Relaxed structures: Fm-3m LiI(110) on Fm-3m Li2Se(110)

1 cell of LiI(110) on 1 of Li2Se(110), with [1-10] along [1-10]; the film is strained by −0.3% and −0.3% in the plane and +0.3% along its normal. The learned potential PET-MAD placed the film on the substrate, for up to three pairs of terminations. DFT then relaxed up to 6 Å on each side of the interface, with the rest of the substrate held and the rest of the film rigid, and the same atoms of each slab alone.

The interface (9 I, 27 Li and 9 Se atoms), relaxed in r2SCAN+rVV10:
45
Lattice="4.2101 0 0 0 5.9539 0 0 0 50.4" pbc="T T F"
Se 0.004 5.953 7.273
Li 2.107 1.322 7.377
Li 2.109 4.629 7.371
Se 2.108 2.977 9.317
Li 4.21 1.465 9.356
Li 0 4.489 9.359
Se 0.001 0 11.469
Li 2.105 1.487 11.453
Li 2.109 4.47 11.453
Li 0 1.489 13.547
Se 2.105 2.977 13.547
Li 0 4.465 13.547
Se 0 0 15.652
Li 2.105 1.489 15.652
Li 2.105 4.465 15.652
Li 0 1.489 17.757
Se 2.105 2.977 17.757
Li 0 4.465 17.757
Li 2.107 1.486 19.847
Li 2.107 4.471 19.845
Se 0.002 0.001 19.852
Li 0.004 1.491 21.947
Li 0.004 4.47 21.948
Se 2.109 2.981 21.954
Se 4.188 0.003 24.027
Li 2.098 1.46 23.985
Li 2.098 4.499 23.992
I 1.472 2.98 26.327
Li 0.851 0.035 26.39
Li 3.417 2.987 28.362
I 3.264 5.953 28.45
I 1.205 2.979 30.523
Li 1.159 5.951 30.524
I 3.299 0.001 32.625
Li 3.299 2.978 32.625
Li 1.194 0.001 34.741
I 1.194 2.978 34.741
I 3.299 0.001 36.858
Li 3.299 2.978 36.858
Li 1.195 0.003 38.858
I 1.192 2.972 38.946
I 3.302 0.004 40.991
Li 3.309 2.987 41.277
Li 1.196 0.01 42.779
I 1.201 2.978 43.208

The strained slab of Fm-3m LiI(110) alone (9 I and 9 Li atoms), relaxed in r2SCAN+rVV10:
18
Lattice="4.2101 0 0 0 5.9539 0 0 0 30.24" pbc="T T F"
I 1.199 2.975 6.654
Li 1.196 0.003 7.082
Li 3.304 2.983 8.586
I 3.303 0.003 8.87
I 1.198 2.975 10.914
Li 1.199 0.004 10.999
I 3.304 0 13.003
Li 3.304 2.977 13.003
Li 1.199 0 15.12
I 1.199 2.977 15.12
I 3.304 0 17.236
Li 3.304 2.977 17.236
Li 1.2 0.002 19.237
I 1.198 2.971 19.325
I 3.307 0.003 21.37
Li 3.314 2.986 21.655
Li 1.201 0.009 23.157
I 1.206 2.977 23.586
